Relaxed structures from a DFT study of an O vacancy holding one H in amorphous InGaZnO4 (cooled at 3 K/ps)

They can include metastable forms and reference structures, such as a clean host or a free molecule. Learned potentials proposed many of the starting structures, and made any amorphous part.

A periodic cell (Ga24HIn24O95Zn24, charge -1), relaxed in r2SCAN:
168
Lattice="12.7568 0 0 0 12.7568 0 0 0 12.7568" pbc="T T T"
Zn 2.567 10.664 0.083
O 12.419 8.262 0.174
O 9.629 1.155 0.25
O 4.864 4.002 0.341
O 2.544 8.627 0.382
Ga 8.596 9.013 0.44
O 4.827 10.388 0.355
O 9.882 10.475 0.427
O 5.248 7.398 0.454
O 1.689 5.424 0.611
O 9.567 7.44 0.667
O 5.181 0.84 0.794
Zn 12.592 4.741 0.908
Ga 4.27 8.763 1.069
Zn 5.273 5.687 1.209
In 11.908 10.145 1.192
O 11.758 3.034 1.301
Ga 8.388 4.367 1.311
In 6.217 11.721 1.3
O 2.497 2.407 1.461
Zn 5.664 2.67 1.509
In 1.189 7.455 1.523
Zn 12.364 1.038 1.58
O 2.447 11.854 1.649
O 7.131 5.584 1.768
O 7.566 2.779 1.933
O 7.715 9.671 1.943
Zn 8.882 1.277 2.006
Zn 2.617 4.321 2.007
O 12.229 6.168 2.193
O 11.442 12.078 2.211
In 3.582 0.821 2.441
O 7.872 12.446 2.43
O 9.717 4.806 2.505
O 0.629 9.394 2.633
In 10.296 6.915 2.7
In 9.339 10.949 2.65
O 4.181 5.364 2.82
O 10.682 9.239 2.805
O 3.917 8.962 2.88
O 5.04 12.114 3.069
O 4.761 2.517 3.246
In 11.041 3.324 3.293
O 2.055 6.845 3.304
In 1.844 10.999 3.42
O 12.428 1.479 3.501
O 1.486 3.863 3.621
Ga 7.125 6.062 3.557
Ga 3.92 7.198 3.654
O 9.513 1.99 3.766
O 8.544 7.234 3.774
O 5.854 7.359 3.797
Zn 7.281 8.783 3.758
Zn 7.632 2.83 3.964
Zn 4.738 10.355 3.987
Ga 12.095 9.277 4.065
Zn 6.708 12.421 4.094
Ga 11.638 12.526 4.134
O 2.279 0.63 4.197
Ga 4.6 4.09 4.201
In 0.561 5.699 4.268
Ga 1.212 2.199 4.359
O 6.588 4.438 4.42
O 12.003 7.384 4.51
O 6.609 10.478 4.5
O 9.877 11.794 4.502
O 0.043 11.088 4.56
O 11.664 4.474 4.864
O 7.286 1.219 5.037
O 3.118 10.724 5.077
O 3.663 7.196 5.497
In 9.312 0.895 5.729
H 3.905 1.727 5.722
O 11.165 9.443 5.726
O 11.392 0.645 5.829
Ga 3.291 5.394 5.95
O 0.934 2.44 6.199
Zn 10.334 4.746 6.195
Ga 11.233 7.654 6.165
O 8.27 9.186 6.243
In 3.06 12.608 6.21
O 8.762 3.442 6.314
O 9.78 6.584 6.328
Zn 9.661 10.611 6.259
Zn 6.973 4.425 6.436
O 1.436 5.588 6.36
Zn 6.197 1.164 6.602
O 6.981 6.308 6.634
O 1.109 8.864 6.58
O 5.231 12.214 6.562
In 3.152 9.168 6.711
In 6.652 10.483 6.665
Zn 5.299 7.171 6.778
O 5.207 9.055 6.832
O 8.27 12.015 6.8
Ga 8.3 7.496 6.934
In 12.722 10.537 6.896
Ga 12.741 1.046 6.996
O 1.089 12.317 6.965
Zn 3.873 2.597 7.092
O 5.875 3.011 7.231
Zn 0.833 3.994 7.442
O 4.401 5.52 7.45
O 10.906 11.078 7.807
O 11.826 7.497 7.875
O 9.788 1.337 8.026
Ga 9.303 3.13 8.076
O 10.789 4.191 8.089
In 1.051 7.078 8.092
O 3.23 10.92 8.107
O 3.448 0.955 8.203
O 2.648 3.559 8.299
O 2.973 7.764 8.317
O 6.556 0.913 8.656
O 12.633 1.619 8.732
O 8.55 7.843 8.741
In 4.896 12.196 8.712
In 8.305 12.449 8.846
Ga 3.805 4.877 9.013
O 6.724 10.827 8.984
Ga 6.402 2.708 9.071
O 0.41 5.082 9.085
Zn 10.386 7.514 9.098
O 8.023 3.589 9.308
O 0.287 10.312 9.261
Ga 1.999 11.092 9.426
Ga 10.949 1.295 9.616
In 2.077 1.872 9.583
Ga 11.102 10.621 9.572
Zn 8.072 9.373 9.701
O 5.025 3.72 9.756
Ga 11.5 4.588 9.829
O 9.274 10.887 10.038
O 10.135 5.933 10.28
In 3.321 7.988 10.349
O 1.617 12.661 10.279
O 9.072 0.864 10.431
O 1.227 7.353 10.408
O 5.251 8.582 10.493
O 11.122 8.839 10.488
O 10.981 2.915 10.557
O 3.448 5.79 10.551
O 11.398 12.384 10.594
Zn 8.478 5.007 10.682
O 4.834 12.162 10.773
O 2.51 9.988 10.864
O 1.345 3.234 11.127
In 0.471 9.118 11.125
In 1.449 5.33 11.179
In 5.925 10.41 11.221
O 6.374 2.26 11.291
O 6.74 5.51 11.28
O 3.406 1.744 11.36
Ga 5.588 4.085 11.463
Ga 0.267 12.47 11.481
Zn 6.309 7.344 11.571
O 7.638 8.871 11.634
Ga 5.009 0.973 11.716
Zn 8.261 2.102 11.695
O 12.107 5.28 11.782
In 9.328 12.073 11.896
In 10.971 7.052 11.955
O 7.261 11.743 12.232
O 8.935 3.891 12.362
O 0.38 10.875 12.397
Ga 2.018 2.198 12.498
Zn 10.721 2.842 12.454
O 0.513 1.041 12.677

A periodic cell (Ga24HIn24O95Zn24, charge -1), relaxed in HSE06:
168
Lattice="12.7568 0 0 0 12.7568 0 0 0 12.7568" pbc="T T T"
Zn 2.542 10.653 0.117
O 9.616 1.145 0.242
O 12.431 8.27 0.172
O 4.895 4.003 0.325
O 2.544 8.64 0.419
Ga 8.609 9.022 0.433
O 4.846 10.387 0.37
O 9.892 10.483 0.418
O 5.238 7.395 0.456
O 1.675 5.434 0.613
O 9.585 7.45 0.64
O 5.175 0.844 0.782
Zn 12.573 4.76 0.91
Ga 4.278 8.764 1.075
Zn 5.275 5.684 1.209
In 11.912 10.142 1.191
O 11.749 3.039 1.304
Ga 8.384 4.347 1.306
In 6.207 11.75 1.289
O 2.515 2.41 1.453
Zn 5.658 2.668 1.512
In 1.188 7.462 1.532
Zn 12.36 1.044 1.581
O 2.454 11.855 1.68
O 7.136 5.569 1.761
O 7.564 2.773 1.946
Zn 8.87 1.269 2.005
Zn 2.6 4.33 2.014
O 7.759 9.65 1.957
O 12.217 6.192 2.196
O 11.44 12.073 2.21
O 7.876 12.424 2.417
In 3.579 0.828 2.452
O 9.725 4.799 2.472
O 0.631 9.411 2.637
In 9.352 10.942 2.638
In 10.282 6.91 2.662
O 4.183 5.36 2.82
O 10.693 9.236 2.792
O 3.949 8.942 2.886
O 5.05 12.128 3.058
O 4.757 2.517 3.249
In 11.031 3.324 3.29
O 2.056 6.829 3.296
In 1.823 11.026 3.437
O 12.421 1.479 3.504
Ga 7.131 6.051 3.543
O 1.468 3.866 3.623
Ga 3.926 7.191 3.657
Zn 7.275 8.769 3.747
O 9.521 1.984 3.766
O 8.555 7.211 3.756
O 5.865 7.337 3.802
Zn 7.646 2.824 3.982
Zn 4.726 10.372 3.978
Ga 12.095 9.273 4.057
Zn 6.726 12.401 4.085
Ga 11.629 12.527 4.128
O 2.277 0.647 4.193
Ga 4.606 4.09 4.198
In 0.554 5.703 4.265
Ga 1.202 2.203 4.359
O 6.593 4.437 4.421
O 12.04 7.397 4.528
O 6.595 10.467 4.508
O 9.872 11.789 4.489
O 0.032 11.094 4.555
O 11.646 4.49 4.839
O 7.304 1.2 5.044
O 3.109 10.743 5.075
O 3.665 7.197 5.495
In 9.315 0.858 5.723
H 3.887 1.695 5.725
O 11.172 9.446 5.718
O 11.384 0.636 5.826
Ga 3.282 5.406 5.954
O 0.913 2.446 6.192
Zn 10.328 4.761 6.191
Ga 11.242 7.663 6.161
In 3.059 12.613 6.217
O 8.753 3.469 6.314
O 9.786 6.605 6.33
O 8.256 9.184 6.251
Zn 9.659 10.593 6.266
Zn 6.966 4.439 6.439
O 1.432 5.593 6.36
Zn 6.199 1.154 6.598
O 1.12 8.895 6.604
O 5.228 12.205 6.577
O 6.976 6.318 6.688
In 3.152 9.188 6.724
In 6.644 10.477 6.665
Zn 5.287 7.174 6.792
O 5.194 9.063 6.847
O 8.276 12.003 6.81
Ga 8.304 7.5 6.949
In 12.724 10.548 6.888
O 1.087 12.323 6.941
Ga 12.737 1.047 6.988
Zn 3.871 2.589 7.106
O 5.866 3.005 7.224
Zn 0.842 4 7.445
O 4.375 5.52 7.459
O 10.921 11.055 7.806
O 11.841 7.491 7.863
O 9.783 1.339 8.022
Ga 9.301 3.128 8.061
O 10.784 4.186 8.085
In 1.052 7.081 8.095
O 3.226 10.926 8.126
O 3.446 0.948 8.215
O 2.641 3.546 8.313
O 2.959 7.774 8.312
O 6.555 0.912 8.65
O 12.63 1.605 8.725
O 8.58 7.868 8.74
In 4.896 12.194 8.713
In 8.294 12.443 8.847
Ga 3.798 4.863 9.019
O 6.727 10.83 8.986
Ga 6.4 2.707 9.056
O 0.404 5.089 9.091
Zn 10.407 7.513 9.098
O 8.022 3.578 9.296
O 0.287 10.324 9.284
Ga 2.001 11.087 9.447
Ga 10.947 1.295 9.608
In 2.077 1.864 9.59
Ga 11.111 10.629 9.575
Zn 8.074 9.38 9.713
O 5.034 3.724 9.755
Ga 11.497 4.584 9.82
O 9.286 10.895 10.036
O 10.149 5.932 10.281
In 3.317 7.987 10.329
O 1.611 12.66 10.283
O 9.071 0.848 10.42
O 1.229 7.36 10.412
O 3.422 5.796 10.533
O 5.231 8.593 10.513
O 11.135 8.837 10.492
O 10.984 2.912 10.552
O 11.401 12.392 10.593
Zn 8.485 5.001 10.67
O 4.857 12.165 10.767
O 2.504 9.975 10.874
O 1.365 3.239 11.128
In 0.475 9.121 11.127
In 1.441 5.334 11.183
In 5.917 10.41 11.234
O 6.37 2.254 11.28
O 6.747 5.519 11.259
O 3.396 1.726 11.356
Ga 5.62 4.082 11.454
Ga 0.263 12.47 11.483
Zn 6.301 7.349 11.578
O 7.631 8.882 11.641
Ga 5.003 0.977 11.707
Zn 8.258 2.09 11.676
O 12.108 5.293 11.784
In 10.992 7.064 11.943
In 9.32 12.069 11.89
O 7.265 11.728 12.24
O 8.919 3.874 12.355
O 0.379 10.878 12.402
Ga 2.019 2.195 12.497
Zn 10.708 2.835 12.453
O 0.52 1.037 12.681

A periodic cell (Ga24HIn24O95Zn24, charge +1), relaxed in r2SCAN:
168
Lattice="12.7568 0 0 0 12.7568 0 0 0 12.7568" pbc="T T T"
O 0.496 0.985 0.05
Zn 2.615 10.717 0.072
O 5.012 7.359 0.211
O 12.464 8.234 0.153
O 4.84 4.033 0.274
O 2.597 8.544 0.399
Ga 8.586 9.058 0.448
O 4.871 10.352 0.377
O 9.901 10.459 0.437
O 10.105 0.971 0.493
O 1.64 5.471 0.643
O 5.199 0.847 0.708
O 9.539 7.465 0.662
Zn 12.511 4.777 0.895
Zn 5.253 5.703 1.108
Ga 4.333 8.779 1.133
Ga 8.333 4.394 1.221
In 11.911 10.094 1.188
Zn 5.683 2.673 1.335
O 11.673 3.115 1.26
In 6.234 11.754 1.275
Zn 11.965 0.963 1.483
O 2.55 2.463 1.513
In 1.152 7.455 1.576
O 2.537 11.816 1.622
O 7.078 5.636 1.722
O 7.573 2.772 1.83
Zn 8.883 1.282 1.94
Zn 2.56 4.369 2.019
O 7.735 9.646 1.989
O 12.191 6.191 2.207
In 3.627 0.835 2.349
O 11.454 11.913 2.309
O 7.902 12.447 2.405
O 9.613 4.856 2.458
In 10.277 6.943 2.672
O 0.653 9.392 2.653
In 9.383 10.957 2.656
O 4.205 5.389 2.814
O 10.685 9.192 2.833
O 4.026 8.889 2.916
O 5.072 12.136 3.045
O 4.923 2.471 3.184
In 10.936 3.337 3.23
O 2.027 6.796 3.345
O 12.296 1.447 3.438
In 1.78 11.117 3.391
O 1.355 3.888 3.523
Ga 7.209 6.053 3.509
Ga 3.857 7.152 3.639
O 9.451 1.986 3.75
O 8.569 7.236 3.815
Zn 7.41 8.819 3.831
Zn 7.567 2.727 3.862
O 2.217 0.665 4.003
Ga 4.823 4.081 4.003
O 5.886 7.281 3.991
Zn 4.756 10.402 3.963
Ga 12.092 9.278 4.081
Zn 6.757 12.396 4.069
Ga 1.091 2.207 4.199
In 0.422 5.652 4.228
Ga 11.636 12.496 4.18
O 6.682 4.433 4.382
O 11.998 7.392 4.543
O 6.627 10.465 4.512
O 9.878 11.766 4.546
O 0.079 11.068 4.631
O 11.52 4.462 4.821
O 7.281 1.185 5.038
O 3.135 10.815 5.034
O 3.842 4.369 5.542
O 3.657 7.334 5.496
In 9.317 0.907 5.718
O 11.3 9.425 5.817
In 3.133 0.101 5.945
O 11.404 0.63 5.871
Zn 5.599 7.364 5.999
O 0.921 2.46 6.065
Zn 10.301 4.692 6.243
Ga 2.933 5.819 6.215
Ga 11.219 7.611 6.197
O 1.105 5.635 6.332
O 8.325 9.136 6.257
Zn 9.768 10.609 6.316
O 8.77 3.333 6.417
Zn 7.022 4.358 6.426
O 9.764 6.549 6.431
Zn 6.186 1.148 6.597
Zn 3.734 2.753 6.64
O 5.296 12.154 6.612
In 3.346 9.433 6.723
In 6.779 10.527 6.681
O 6.918 6.247 6.757
O 5.322 9.06 6.818
Ga 0.098 1.022 6.919
O 8.392 12.017 6.87
Ga 8.271 7.457 7.034
In 0.103 10.498 6.996
O 1.23 12.315 6.952
O 5.776 3.004 7.118
O 1.438 8.843 7.084
Zn 0.724 3.941 7.446
O 11.024 11.075 7.832
H 3.67 1.242 7.908
O 11.867 7.541 7.899
O 3.153 6.353 7.999
O 10.806 4.165 8.131
O 9.893 1.313 8.203
Ga 9.319 3.082 8.186
O 2.599 3.523 8.24
In 1.06 7.022 8.237
O 3.357 10.912 8.284
O 6.652 0.948 8.583
O 0.046 1.746 8.636
O 8.545 7.85 8.817
In 5.055 12.128 8.75
O 3.848 1.159 8.867
In 8.398 12.523 8.923
Ga 6.214 2.721 8.99
O 6.826 10.83 9.044
Ga 3.555 4.923 9.052
Zn 10.402 7.528 9.084
O 0.416 5.09 9.166
O 0.361 10.369 9.345
O 7.969 3.518 9.367
O 5.149 4.169 9.445
Ga 11.194 1.364 9.577
Ga 11.179 10.689 9.606
Ga 2.105 11.109 9.564
In 2.032 1.958 9.698
Zn 8.193 9.444 9.73
Ga 11.473 4.621 9.885
O 9.379 10.946 10.099
O 10.09 5.948 10.27
O 1.633 12.701 10.328
O 1.497 7.386 10.376
O 5.184 8.582 10.454
O 11.18 8.823 10.481
O 8.908 0.885 10.646
O 11.001 2.917 10.563
Zn 8.393 5.107 10.609
O 11.46 12.506 10.556
O 3.505 5.576 10.83
O 4.851 12.137 10.819
O 6.069 2.393 11.032
O 2.548 9.988 11.002
In 0.51 9.104 11.113
Zn 8.014 2.404 11.246
O 1.196 3.229 11.233
In 3.434 7.857 11.19
In 5.954 10.388 11.222
Ga 5.286 4.323 11.299
In 1.399 5.303 11.25
O 6.707 5.54 11.34
Zn 6.399 7.382 11.427
O 3.299 1.837 11.471
Ga 0.285 12.481 11.54
Ga 4.894 1.015 11.638
O 7.655 8.872 11.624
O 12.078 5.372 11.766
In 10.919 7.118 11.937
In 9.349 12.133 11.987
O 8.866 3.857 12.285
O 7.323 11.626 12.285
Zn 10.594 2.76 12.434
O 0.334 10.856 12.388
Ga 1.898 2.206 12.617

A periodic cell (Ga24HIn24O95Zn24, charge +1), relaxed in HSE06:
168
Lattice="12.7568 0 0 0 12.7568 0 0 0 12.7568" pbc="T T T"
O 0.49 0.987 0.047
O 12.474 8.242 0.148
Zn 2.597 10.704 0.094
O 5.011 7.356 0.221
O 4.866 4.039 0.26
O 2.604 8.54 0.402
Ga 8.595 9.066 0.438
O 4.88 10.353 0.391
O 9.909 10.46 0.427
O 10.089 0.964 0.493
O 1.622 5.477 0.644
O 9.554 7.474 0.63
O 5.192 0.854 0.702
Zn 12.487 4.795 0.901
Zn 5.255 5.7 1.116
Ga 4.337 8.778 1.132
Ga 8.326 4.377 1.224
In 11.913 10.091 1.186
Zn 5.672 2.674 1.346
O 11.66 3.121 1.269
In 6.217 11.782 1.268
Zn 11.953 0.965 1.481
O 2.561 2.466 1.501
In 1.146 7.458 1.574
O 2.538 11.816 1.643
O 7.08 5.621 1.73
O 7.566 2.765 1.844
Zn 8.871 1.272 1.948
Zn 2.541 4.374 2.025
O 7.783 9.622 2.003
O 12.175 6.215 2.214
O 11.442 11.903 2.301
In 3.618 0.841 2.356
O 9.62 4.851 2.431
O 7.902 12.425 2.397
In 10.253 6.942 2.629
O 0.66 9.4 2.64
In 9.392 10.947 2.641
O 4.206 5.387 2.822
O 10.7 9.18 2.823
O 4.041 8.875 2.913
O 5.069 12.146 3.033
O 4.905 2.477 3.186
In 10.926 3.34 3.23
O 2.026 6.781 3.323
O 12.286 1.437 3.437
In 1.774 11.121 3.395
O 1.33 3.885 3.519
Ga 7.205 6.049 3.511
Ga 3.85 7.147 3.64
O 9.455 1.986 3.753
O 8.578 7.215 3.801
Zn 7.408 8.808 3.827
Zn 7.576 2.731 3.88
O 2.211 0.678 3.997
Ga 4.821 4.082 4.008
O 5.895 7.279 3.995
Zn 4.749 10.409 3.954
Ga 12.103 9.272 4.07
Zn 6.76 12.384 4.059
Ga 1.074 2.208 4.197
In 0.418 5.653 4.224
Ga 11.634 12.486 4.17
O 6.676 4.432 4.386
O 6.615 10.461 4.513
O 9.875 11.755 4.53
O 12.068 7.411 4.571
O 0.077 11.066 4.606
O 11.506 4.476 4.801
O 7.292 1.17 5.04
O 3.13 10.831 5.031
O 3.838 4.362 5.543
O 3.657 7.316 5.489
In 9.316 0.86 5.688
O 11.315 9.429 5.809
In 3.111 0.118 5.938
O 11.391 0.617 5.866
Zn 5.593 7.378 6.002
O 0.896 2.451 6.056
Zn 10.299 4.704 6.243
Ga 2.931 5.812 6.213
Ga 11.254 7.619 6.197
O 8.309 9.141 6.243
O 1.11 5.625 6.326
Zn 9.768 10.59 6.316
O 8.763 3.366 6.426
Zn 7.017 4.376 6.437
O 9.792 6.573 6.432
Zn 6.199 1.139 6.605
O 5.31 12.143 6.632
Zn 3.741 2.759 6.665
In 3.346 9.479 6.737
In 6.774 10.529 6.676
O 6.929 6.271 6.756
O 5.304 9.077 6.812
Ga 0.088 1.013 6.91
O 8.401 12.013 6.878
O 1.206 12.3 6.927
Ga 8.29 7.467 7.026
In 0.101 10.485 7.006
O 5.779 3.001 7.122
O 1.461 8.861 7.114
Zn 0.737 3.94 7.445
O 11.029 11.041 7.834
H 3.658 1.196 7.919
O 11.897 7.545 7.897
O 3.142 6.336 7.997
O 10.805 4.158 8.133
O 9.893 1.315 8.225
Ga 9.319 3.077 8.177
In 1.075 7.022 8.245
O 2.598 3.518 8.256
O 3.357 10.93 8.305
O 6.656 0.951 8.587
O 0.057 1.736 8.626
O 8.581 7.881 8.794
In 5.066 12.129 8.755
O 3.847 1.153 8.87
In 8.396 12.524 8.925
Ga 6.214 2.724 8.987
O 6.829 10.833 9.048
Ga 3.544 4.923 9.066
Zn 10.425 7.529 9.079
O 0.417 5.098 9.175
O 7.971 3.513 9.362
O 0.359 10.382 9.36
O 5.135 4.164 9.451
Ga 11.213 1.374 9.569
Ga 11.181 10.703 9.611
Ga 2.103 11.113 9.58
In 2.038 1.953 9.702
Zn 8.192 9.451 9.736
Ga 11.476 4.62 9.88
O 9.387 10.955 10.102
O 10.105 5.951 10.27
O 1.621 12.705 10.326
O 1.493 7.398 10.38
O 5.162 8.597 10.482
O 11.192 8.823 10.485
O 11.464 12.519 10.547
O 11.012 2.916 10.566
Zn 8.407 5.1 10.608
O 8.872 0.859 10.658
O 3.483 5.592 10.826
O 4.884 12.142 10.818
O 6.061 2.394 11.024
O 2.535 9.991 11.013
In 0.508 9.114 11.112
Zn 8.008 2.399 11.229
O 1.222 3.234 11.23
In 3.419 7.86 11.196
In 5.95 10.389 11.237
Ga 5.316 4.322 11.292
In 1.392 5.305 11.257
O 6.713 5.553 11.311
Zn 6.384 7.391 11.44
O 3.285 1.804 11.472
Ga 0.279 12.483 11.539
Ga 4.891 1.019 11.633
O 7.649 8.877 11.626
O 12.08 5.383 11.767
In 10.938 7.128 11.922
In 9.333 12.128 11.991
O 8.85 3.844 12.287
O 7.325 11.595 12.312
Zn 10.585 2.754 12.437
O 0.327 10.862 12.391
Ga 1.896 2.2 12.614

A periodic cell (Ga24HIn24O95Zn24, charge +1), relaxed in r2SCAN:
168
Lattice="12.7568 0 0 0 12.7568 0 0 0 12.7568" pbc="T T T"
O 12.418 8.207 0.077
Zn 2.525 10.741 0.064
O 4.809 3.992 0.298
O 5.055 7.383 0.331
O 4.817 10.403 0.35
O 2.577 8.551 0.371
Ga 8.553 9.073 0.441
O 9.855 10.489 0.399
O 10.122 0.989 0.491
O 1.636 5.413 0.618
O 9.491 7.469 0.625
O 5.103 0.836 0.702
O 7.627 2.521 0.929
Zn 12.497 4.733 0.87
Zn 5.208 5.667 1.137
Ga 4.305 8.827 1.133
In 11.864 10.069 1.121
O 11.787 3.016 1.238
Ga 8.353 4.299 1.191
In 6.219 11.792 1.253
Zn 12.051 0.918 1.442
O 2.535 2.376 1.427
Zn 5.741 2.641 1.425
In 1.115 7.38 1.483
O 7.047 5.484 1.737
O 2.481 11.761 1.721
Zn 8.841 1.368 1.993
Zn 2.578 4.263 1.972
O 7.715 9.689 1.98
O 12.175 6.157 2.164
O 11.459 11.891 2.268
In 3.574 0.81 2.439
O 9.707 4.741 2.365
O 7.893 12.483 2.397
O 0.567 9.246 2.543
In 10.229 6.861 2.616
In 9.378 10.993 2.622
O 4.138 5.375 2.847
O 10.631 9.163 2.77
O 3.839 9.004 2.915
H 7.5 3.277 3.007
O 5.079 12.14 3.049
O 4.846 2.499 3.152
In 11.06 3.232 3.199
O 1.973 6.868 3.322
In 1.95 10.616 3.333
O 12.544 1.334 3.442
O 1.39 3.867 3.533
Ga 7.08 6.068 3.476
Ga 3.8 7.162 3.598
O 8.513 7.18 3.747
O 9.669 1.8 3.763
O 5.822 7.441 3.854
Zn 7.477 8.861 3.86
Ga 12.028 9.219 4.015
Zn 4.834 10.399 3.996
Ga 4.763 4.056 4.072
Ga 11.788 12.408 4.119
Zn 6.746 12.502 4.051
In 0.434 5.644 4.187
Ga 1.219 2.218 4.33
O 2.562 0.887 4.378
Zn 8.014 2.894 4.405
O 11.929 7.332 4.5
O 6.675 10.544 4.519
O 0.185 10.921 4.539
O 9.972 11.618 4.544
O 6.394 4.764 4.627
O 11.559 4.412 4.784
O 3.165 10.649 5.073
O 7.446 1.139 5.158
O 3.662 7.219 5.471
O 3.703 4.173 5.617
In 9.427 0.603 5.722
O 11.489 0.502 5.827
O 11.281 9.379 5.767
Zn 5.625 7.354 5.863
Zn 10.299 4.766 6.132
O 8.235 9.098 6.138
O 0.928 2.445 6.179
O 8.676 3.537 6.241
Ga 2.923 5.719 6.234
Ga 11.188 7.575 6.165
In 3.038 12.538 6.16
O 1.082 5.633 6.324
Zn 9.706 10.459 6.314
O 9.699 6.572 6.425
Zn 6.899 4.532 6.536
O 5.222 12.28 6.5
Zn 6.253 1.214 6.614
O 5.319 9.047 6.736
In 3.338 9.239 6.745
In 6.718 10.551 6.686
O 8.362 11.907 6.938
Ga 0.076 0.983 6.952
O 6.806 6.376 6.958
In 0.028 10.4 6.986
O 1.118 12.21 6.972
Zn 3.806 2.853 7.077
Ga 8.228 7.5 7.064
O 1.413 8.788 7.083
O 5.804 3.037 7.177
Zn 0.627 3.958 7.448
O 10.942 10.976 7.81
O 3.414 1.107 7.904
O 11.844 7.564 7.862
Ga 9.286 3.121 7.997
O 10.82 4.134 8.002
O 3.152 6.389 7.984
O 9.783 1.326 8.08
In 1.02 6.985 8.217
O 3.317 10.931 8.158
O 2.535 3.671 8.379
O 6.546 0.993 8.613
O 12.697 1.679 8.649
In 4.893 12.326 8.652
O 8.57 8.007 8.786
O 6.689 10.895 9.004
In 8.279 12.559 8.961
Ga 6.334 2.811 9.062
Ga 3.564 5.039 9.14
O 0.338 5.104 9.14
Zn 10.397 7.605 9.068
O 7.986 3.684 9.154
O 0.323 10.363 9.294
In 2.014 1.916 9.532
O 5.088 4.135 9.509
Ga 2.068 11.072 9.48
Ga 11.04 1.367 9.561
Ga 11.088 10.693 9.597
Ga 11.404 4.619 9.813
Zn 8.099 9.514 9.767
O 9.287 11.017 10.102
O 10.086 5.984 10.178
O 1.652 12.685 10.235
O 1.436 7.382 10.342
O 10.996 2.933 10.515
O 5.141 8.592 10.49
O 11.115 8.891 10.469
O 11.416 12.486 10.507
O 8.923 1.004 10.616
Zn 8.403 5.048 10.597
O 4.762 12.24 10.706
O 3.466 5.67 10.886
O 6.154 2.419 11.033
O 2.522 10 10.951
In 0.454 9.103 11.054
O 1.197 3.191 11.152
In 1.35 5.263 11.216
In 3.371 7.882 11.178
In 5.846 10.466 11.16
O 3.348 1.878 11.259
O 6.704 5.557 11.327
Ga 5.338 4.291 11.355
Ga 0.273 12.471 11.433
Zn 6.361 7.399 11.492
Ga 4.923 1.067 11.641
O 7.579 8.938 11.637
Zn 8.02 2.302 11.727
O 12.043 5.339 11.756
In 10.864 7.062 11.911
In 9.312 12.199 11.985
O 9.059 4.049 12.217
O 7.233 11.756 12.199
O 0.333 10.855 12.341
Zn 10.647 2.791 12.411
Ga 1.949 2.165 12.493
O 0.561 0.925 12.723
